Relaxed structures: Fm-3m TiN(100) on F-43m TiPtSn(110)

6 cells of TiN(100) on 2 of TiPtSn(110), with [011] along [001]; the film is strained by +3.2% and −2.7% in the plane and +0.1% along its normal. The learned potential PET-MAD placed the film on the substrate, for up to three pairs of terminations. DFT then relaxed up to 6 Å on each side of the interface, with the rest of the substrate held and the rest of the film rigid, and the same atoms of each slab alone.

The interface (36 N, 22 Pt, 22 Sn and 58 Ti atoms), relaxed in r2SCAN+rVV10:
138
Lattice="0 6.1785 0 -8.7377 0 0 0 0 50.4" pbc="T T F"
Sn -8.734 2.91 7.642
Sn -4.365 2.91 7.642
Pt -6.55 4.555 8.001
Pt -2.181 4.555 8.001
Ti -8.734 6.031 7.999
Ti -4.365 6.031 7.999
Pt -4.37 1.533 10.039
Pt -0.001 1.533 10.039
Ti -6.552 3.078 9.997
Ti -2.183 3.078 9.997
Sn -6.553 0.023 10.073
Sn -2.184 0.023 10.073
Sn -4.369 3.086 12.21
Sn 0 3.086 12.21
Pt -6.555 4.632 12.217
Pt -2.186 4.632 12.217
Ti -8.736 6.177 12.231
Ti -4.368 6.177 12.231
Sn -6.553 0 14.391
Sn -2.184 0 14.391
Pt -4.369 1.545 14.391
Pt 0 1.545 14.391
Ti -6.553 3.089 14.391
Ti -2.184 3.089 14.391
Ti -4.369 0 16.575
Ti 0 0 16.575
Sn -4.369 3.089 16.575
Sn 0 3.089 16.575
Pt -6.553 4.634 16.575
Pt -2.184 4.634 16.575
Sn -6.553 0 18.76
Sn -2.184 0 18.76
Pt -4.369 1.545 18.76
Pt 0 1.545 18.76
Ti -6.553 3.089 18.76
Ti -2.184 3.089 18.76
Ti -4.369 0 20.944
Ti 0 0 20.944
Sn -4.369 3.089 20.944
Sn 0 3.089 20.944
Pt -6.553 4.634 20.944
Pt -2.184 4.634 20.944
Sn -6.553 0 23.129
Sn -2.184 0 23.129
Pt -4.369 1.545 23.129
Pt 0 1.545 23.129
Ti -6.553 3.089 23.129
Ti -2.184 3.089 23.129
Sn -8.727 3.101 25.297
Sn -4.38 3.101 25.297
Pt -2.185 4.624 25.288
Pt -6.554 4.652 25.326
Ti -8.729 6.177 25.314
Ti -4.378 6.177 25.314
Sn -2.185 0.053 27.418
Pt -8.728 1.544 27.447
Pt -4.38 1.544 27.447
Sn -6.554 0.039 27.531
Ti -6.554 3.131 27.519
Ti -2.185 3.071 27.461
Pt -2.185 4.613 29.467
Sn -8.729 3.007 29.658
Sn -4.379 3.007 29.658
Pt -6.554 4.73 29.673
Ti -4.231 6.135 29.871
Ti -0.139 6.135 29.872
N -3.695 0.031 32.014
N -0.673 0.031 32.014
Ti -2.184 4.626 32.089
N -6.553 0.09 32.154
Ti -2.184 1.622 32.223
Ti -7.978 4.598 32.233
Ti -5.128 4.598 32.233
Ti -7.991 1.613 32.255
Ti -5.115 1.613 32.254
N -6.553 3.084 32.277
N -3.62 3.121 32.282
N -0.748 3.121 32.282
Ti -3.642 0.012 34.226
Ti -0.726 0.011 34.226
N -2.184 1.559 34.233
N -2.184 4.682 34.234
Ti -6.553 0.027 34.282
N -8.016 1.567 34.288
N -5.09 1.567 34.288
Ti -6.553 3.12 34.335
Ti -3.629 3.133 34.316
Ti -0.739 3.134 34.316
N -8.004 4.67 34.276
N -5.102 4.67 34.276
N -6.553 0.034 36.408
N -3.636 0.031 36.387
N -0.731 0.031 36.387
Ti -8.015 1.571 36.382
Ti -5.09 1.571 36.382
Ti -2.184 1.567 36.356
N -6.552 3.118 36.431
N -3.638 3.124 36.42
N -0.729 3.124 36.42
Ti -8.012 4.673 36.375
Ti -5.093 4.673 36.375
Ti -2.184 4.677 36.388
Ti -6.553 0.034 38.516
Ti -3.641 0.034 38.516
Ti -0.728 0.034 38.516
N -8.008 1.577 38.489
N -5.095 1.577 38.489
N -2.183 1.577 38.489
Ti -6.553 3.123 38.516
Ti -3.641 3.123 38.516
Ti -0.728 3.123 38.516
N -8.008 4.667 38.489
N -5.095 4.667 38.489
N -2.183 4.667 38.489
N -6.551 0.032 40.615
N -3.639 0.032 40.615
N -0.726 0.032 40.615
Ti -8.009 1.576 40.596
Ti -5.097 1.576 40.596
Ti -2.184 1.576 40.596
N -6.551 3.121 40.615
N -3.639 3.121 40.615
N -0.726 3.121 40.615
Ti -8.009 4.666 40.596
Ti -5.097 4.666 40.596
Ti -2.184 4.666 40.596
Ti -6.552 0.031 42.592
Ti -3.639 0.031 42.592
Ti -0.727 0.031 42.592
Ti -6.552 3.12 42.592
Ti -3.639 3.12 42.592
Ti -0.727 3.12 42.592
N -8.007 1.578 42.769
N -5.094 1.578 42.769
N -2.182 1.578 42.769
N -8.007 4.667 42.769
N -5.094 4.667 42.769
N -2.182 4.667 42.769

The strained slab of Fm-3m TiN(100) alone (36 N and 36 Ti atoms), relaxed in r2SCAN+rVV10:
72
Lattice="0 6.1785 0 -8.7377 0 0 0 0 24" pbc="T T F"
N -6.552 0.038 6.686
N -3.64 0.038 6.686
N -0.727 0.038 6.686
N -6.552 3.128 6.686
N -3.64 3.128 6.686
N -0.727 3.128 6.686
Ti -8.008 1.583 6.853
Ti -5.096 1.583 6.853
Ti -2.183 1.583 6.853
Ti -8.008 4.672 6.853
Ti -5.096 4.672 6.853
Ti -2.183 4.672 6.853
N -8.008 1.583 8.825
N -5.096 1.583 8.825
N -2.183 1.583 8.825
N -8.008 4.672 8.825
N -5.096 4.673 8.825
N -2.183 4.672 8.825
Ti -6.552 0.039 8.865
Ti -3.639 0.039 8.865
Ti -0.727 0.039 8.865
Ti -6.552 3.128 8.865
Ti -3.639 3.128 8.865
Ti -0.727 3.128 8.865
Ti -8.008 1.583 10.917
Ti -5.095 1.584 10.917
Ti -2.183 1.583 10.916
Ti -8.008 4.672 10.916
Ti -5.096 4.672 10.916
Ti -2.183 4.672 10.916
N -6.552 0.039 10.972
N -3.639 0.038 10.972
N -0.727 0.039 10.972
N -6.552 3.128 10.972
N -3.639 3.128 10.972
N -0.727 3.128 10.972
N -8.007 1.583 13.043
N -5.095 1.583 13.043
N -2.182 1.583 13.043
N -8.007 4.672 13.043
N -5.095 4.672 13.043
N -2.182 4.672 13.043
Ti -6.553 0.04 13.07
Ti -3.64 0.04 13.07
Ti -0.728 0.04 13.07
Ti -6.553 3.129 13.07
Ti -3.64 3.129 13.07
Ti -0.728 3.129 13.07
Ti -8.009 1.582 15.149
Ti -5.096 1.582 15.149
Ti -2.184 1.582 15.149
Ti -8.009 4.671 15.149
Ti -5.096 4.671 15.149
Ti -2.184 4.671 15.149
N -6.551 0.038 15.168
N -3.638 0.038 15.168
N -0.726 0.038 15.168
N -6.551 3.127 15.168
N -3.638 3.127 15.168
N -0.726 3.127 15.168
Ti -6.551 0.037 17.146
Ti -3.639 0.037 17.146
Ti -0.726 0.037 17.146
Ti -6.551 3.126 17.146
Ti -3.639 3.126 17.146
Ti -0.726 3.126 17.146
N -8.006 1.584 17.323
N -5.094 1.584 17.323
N -2.181 1.584 17.323
N -8.006 4.673 17.323
N -5.094 4.673 17.323
N -2.181 4.673 17.323
